Relaxed structures from a DFT study of N on O's site in amorphous In-Ga-Zn oxide (In:Ga:Zn = 2:3:1)

They can include metastable forms and reference structures, such as a clean host or a free molecule. Learned potentials proposed many of the starting structures, and made any amorphous part.

A periodic cell (Ga36In24NO101Zn12, charge -1), relaxed in r2SCAN:
174
Lattice="13.1329 0 0 0 13.1329 0 0 0 13.1329" pbc="T T T"
O 3.918 2.009 0.263
O 9.607 3.735 0.314
Ga 5.037 9.312 0.336
O 12.507 9.077 0.436
Ga 9.99 1.878 0.452
In 7.458 3.672 0.546
Ga 3.961 12.305 0.528
O 0.482 0.023 0.616
In 7.54 7.166 0.555
O 10.287 11.515 0.652
Ga 7.117 0.02 0.862
Ga 12.829 1.621 0.87
O 11.829 5.298 0.884
O 3.648 5.165 0.972
In 8.286 10.309 1.013
O 8.237 1.501 1.226
Zn 2.712 6.833 1.179
In 12.572 7.249 1.185
O 6.566 8.887 1.344
O 4.837 10.934 1.335
O 2.006 10.632 1.392
O 0.884 2.908 1.547
O 9.336 6.709 1.569
O 11.191 0.991 1.673
Ga 10.018 4.959 1.744
O 3.826 8.399 1.664
O 5.836 3.211 1.884
O 3.318 0.062 2.007
Ga 4.42 1.658 2.004
O 6.175 6.347 2.143
O 7.498 11.841 2.132
Ga 11.062 12.251 2.15
O 1.008 6.278 2.211
O 5.938 0.657 2.436
In 1.325 12.372 2.424
O 8.324 4.272 2.524
Zn 12.994 4.539 2.458
Ga 2.913 9.699 2.675
O 9.342 9.808 2.748
In 4.589 4.713 2.789
O 12.536 11.283 2.758
Zn 5.405 7.995 2.9
Zn 9.846 8.009 3.032
O 3.481 2.803 3.126
In 7.264 2.253 3.191
O 11.867 8.033 3.211
In 5.628 11.718 3.2
O 11.105 4.855 3.298
Ga 1.689 2.454 3.407
O 1.442 8.838 3.514
O 9.898 12.425 3.592
O 0.853 0.876 3.668
In 7.539 5.871 3.706
O 3.38 6.312 3.826
Ga 1.67 6.998 3.808
Ga 12.824 9.678 3.763
O 4.152 10.237 3.882
O 0.905 3.961 4.006
Ga 8.805 10.905 4.117
O 8.905 2.119 4.353
O 5.79 4.922 4.445
Zn 11.844 6.544 4.51
O 8.817 7.298 4.48
O 6.979 10.648 4.527
O 1.885 11.729 4.461
Ga 10.118 0.817 4.595
O 11.484 2.119 4.837
O 5.718 7.855 4.806
O 4.741 12.619 4.912
O 6.133 2.387 5.007
In 10.189 3.812 4.954
O 0.58 6.44 5.142
Ga 1.412 0.144 5.435
Ga 3.469 11.344 5.395
O 8.298 4.727 5.458
O 12.597 10.053 5.5
In 4.516 1.362 5.642
In 4.549 6.18 5.62
Ga 5.997 9.49 5.603
O 2.469 1.712 5.665
Ga 1.047 4.725 5.651
O 9.668 10.595 5.724
Ga 6.751 3.815 6.043
O 11.066 5.613 5.958
Zn 9.246 6.373 6.159
O 10.413 0.177 6.3
In 11.547 11.568 6.306
O 4.4 10.075 6.448
O 13.077 0.246 6.533
O 2.696 4.553 6.487
Ga 11.624 1.722 6.65
Zn 8.884 9.24 6.673
O 0.13 3.591 6.846
O 2.6 12.264 6.937
O 5.651 4.998 6.978
O 10.428 3.338 7.134
O 3.474 7.19 7.068
O 7.004 9.309 7.152
Zn 1.911 2.728 7.263
O 7.47 2.648 7.452
O 9.475 7.706 7.493
Ga 3.639 8.908 7.601
O 4.792 1.3 7.718
In 11.93 4.886 7.822
O 0.519 6.276 8.018
O 1.883 9.26 8.048
Zn 1.438 11.125 8.047
Ga 8.977 3.408 8.305
In 2.608 5.674 8.298
O 12.593 11.494 8.325
O 11.736 1.446 8.42
O 8.319 5.171 8.365
Ga 13.057 0.217 8.63
O 1.472 1.404 8.745
Ga 6.271 1.873 8.666
Ga 0.795 7.953 8.723
In 3.429 0.219 8.893
In 6.281 5.494 8.863
Ga 6.612 8.987 8.912
Ga 9.033 6.764 8.999
O 4.757 8.924 9.09
O 10.826 5.919 9.208
O 2.469 3.775 9.285
O 7.193 7.315 9.435
O 5.879 3.52 9.496
O 4.344 5.873 9.626
O 12.505 8.694 9.592
O 4.716 11.888 9.78
O 2.025 12.004 9.776
O 7.002 0.675 9.946
N 9.335 2.863 10.026
O 1.944 7.036 10.042
O 7.553 10.152 10.03
Zn 12.187 10.658 10.048
Ga 1.118 2.731 10.11
Ga 4.154 3.632 10.099
O 12.586 3.578 10.13
Ga 11.453 7.319 10.203
O 4.159 1.713 10.432
In 11.145 1.893 10.39
O 9.718 7.874 10.395
O 12.531 0.275 10.496
In 3.912 7.812 10.641
Ga 3.477 10.988 10.828
Ga 8.119 1.829 10.921
Ga 8.954 9.411 11.009
In 6.392 11.769 10.991
O 2.595 9.414 11.142
O 10.366 10.661 11.068
Ga 1.098 6.48 11.573
O 12.359 6.516 11.572
O 1.488 1.977 11.728
O 0.012 10.985 11.736
In 1.037 12.945 11.693
O 4.115 4.192 11.827
O 5.089 10.168 11.83
O 9.574 0.984 11.948
Ga 5.09 1.658 12.008
Zn 9.663 12.237 12.003
O 6.797 2.409 12.117
In 12.175 4.409 12.105
O 1.153 4.763 12.172
O 2.873 12.064 12.251
O 4.78 7.383 12.456
O 7.808 11.896 12.556
O 11.775 2.419 12.681
O 6.801 5.439 12.719
Ga 4.947 5.55 12.74
O 8.548 8.839 12.701
In 1.294 9.681 12.78
Zn 11.547 10.463 12.798
O 5.535 13.119 12.799
O 1.522 7.555 12.98
In 2.442 3.413 13.066

A periodic cell (Ga36In24NO101Zn12, charge -1), relaxed in HSE06:
174
Lattice="13.1329 0 0 0 13.1329 0 0 0 13.1329" pbc="T T T"
O 3.954 2.044 0.259
O 9.6 3.726 0.325
Ga 5.031 9.319 0.341
O 12.501 9.044 0.395
Ga 9.983 1.874 0.455
Ga 3.968 12.31 0.525
O 0.483 0.022 0.616
In 7.459 3.673 0.556
In 7.55 7.168 0.563
O 10.287 11.499 0.661
Ga 7.112 0.022 0.864
Ga 12.821 1.61 0.868
O 11.839 5.314 0.881
O 3.67 5.175 0.979
In 8.28 10.311 1.018
O 8.228 1.497 1.229
Zn 2.715 6.835 1.167
In 12.583 7.253 1.201
O 6.566 8.89 1.325
O 1.981 10.617 1.398
O 4.811 10.935 1.351
O 0.879 2.901 1.531
O 9.35 6.707 1.537
O 11.185 0.976 1.664
Ga 10.023 4.96 1.733
O 3.83 8.402 1.668
O 5.854 3.219 1.903
O 3.304 0.082 1.979
Ga 4.421 1.663 1.999
O 6.197 6.362 2.148
O 7.471 11.835 2.116
O 1.013 6.296 2.221
Ga 11.053 12.246 2.157
O 5.928 0.66 2.449
Zn 12.999 4.542 2.45
In 1.327 12.373 2.419
O 8.337 4.267 2.52
Ga 2.918 9.705 2.671
In 4.586 4.711 2.794
O 9.315 9.81 2.76
O 12.533 11.283 2.754
Zn 5.426 8.003 2.897
Zn 9.844 8.011 3.004
O 3.471 2.819 3.089
In 7.248 2.243 3.201
O 11.87 8.043 3.203
In 5.629 11.718 3.205
O 11.103 4.842 3.288
Ga 1.685 2.459 3.352
O 1.451 8.842 3.528
O 9.892 12.422 3.603
O 0.877 0.881 3.659
In 7.543 5.836 3.689
O 3.383 6.307 3.846
Ga 1.682 7.005 3.819
Ga 12.835 9.686 3.766
O 4.151 10.251 3.88
O 0.91 3.948 3.993
Ga 8.816 10.898 4.144
O 8.882 2.108 4.355
O 5.786 4.94 4.434
O 8.812 7.264 4.426
Zn 11.858 6.528 4.484
O 6.986 10.669 4.542
O 1.893 11.745 4.455
Ga 10.097 0.813 4.612
O 11.453 2.12 4.837
O 5.721 7.892 4.811
In 10.173 3.809 4.945
O 4.75 12.61 4.918
O 6.108 2.404 5.014
O 0.584 6.417 5.13
Ga 1.424 0.156 5.428
Ga 3.466 11.347 5.397
O 8.296 4.719 5.457
O 12.587 10.074 5.492
Ga 1.058 4.704 5.635
In 4.588 6.222 5.609
Ga 5.994 9.519 5.616
In 4.54 1.332 5.678
O 2.504 1.689 5.687
O 9.677 10.606 5.751
O 11.047 5.62 5.928
Ga 6.753 3.816 6.052
Zn 9.242 6.402 6.116
O 10.426 0.176 6.305
In 11.563 11.583 6.316
O 4.379 10.059 6.442
O 13.086 0.254 6.524
O 2.672 4.523 6.513
Ga 11.627 1.735 6.646
Zn 8.866 9.298 6.742
O 0.108 3.594 6.826
O 2.607 12.251 6.94
O 5.672 5.03 6.96
O 10.423 3.349 7.126
O 3.474 7.177 7.056
O 6.984 9.364 7.177
Zn 1.897 2.719 7.256
O 7.464 2.651 7.461
O 9.424 7.708 7.477
Ga 3.629 8.892 7.598
O 4.816 1.259 7.738
In 11.92 4.921 7.759
O 0.525 6.275 8.012
O 1.878 9.245 8.052
Zn 1.452 11.118 8.054
Ga 8.981 3.406 8.308
In 2.603 5.664 8.289
O 12.604 11.508 8.329
O 11.751 1.456 8.412
O 8.301 5.154 8.412
Ga 13.066 0.229 8.625
O 1.486 1.4 8.747
Ga 6.277 1.872 8.681
Ga 0.79 7.943 8.725
In 3.441 0.206 8.905
In 6.264 5.493 8.857
Ga 6.591 8.987 8.925
Ga 9.016 6.759 8.984
O 4.739 8.915 9.093
O 10.826 5.931 9.152
O 2.461 3.783 9.309
O 7.175 7.312 9.411
O 5.851 3.525 9.476
O 4.331 5.886 9.604
O 12.492 8.675 9.586
O 4.724 11.888 9.803
O 2.043 12.003 9.78
O 7.005 0.68 9.963
N 9.347 2.826 10.011
O 1.93 7.034 10.047
O 7.546 10.135 10.047
Zn 12.186 10.642 10.044
Ga 1.126 2.711 10.117
Ga 4.142 3.627 10.106
O 12.601 3.55 10.178
Ga 11.442 7.296 10.19
O 4.169 1.713 10.44
In 11.159 1.901 10.377
O 9.708 7.856 10.387
O 12.558 0.303 10.492
In 3.889 7.8 10.633
Ga 3.48 10.99 10.846
Ga 8.136 1.82 10.931
Ga 8.955 9.394 11.016
In 6.396 11.756 10.998
O 10.36 10.65 11.067
O 2.607 9.414 11.165
O 12.359 6.476 11.534
Ga 1.089 6.475 11.575
O 1.51 1.97 11.735
O 0.014 10.984 11.735
In 1.038 12.94 11.699
O 4.11 4.221 11.819
O 5.089 10.193 11.852
O 9.581 0.978 11.957
Ga 5.113 1.659 12.005
Zn 9.655 12.227 12.017
O 6.812 2.422 12.116
In 12.209 4.393 12.127
O 1.165 4.773 12.211
O 2.871 12.071 12.257
O 4.763 7.386 12.438
O 7.8 11.895 12.556
O 11.77 2.425 12.701
O 6.803 5.446 12.746
Ga 4.952 5.562 12.742
O 8.552 8.843 12.712
In 1.285 9.676 12.778
Zn 11.542 10.451 12.795
O 5.539 13.129 12.811
O 1.515 7.553 12.976
In 2.46 3.408 13.05
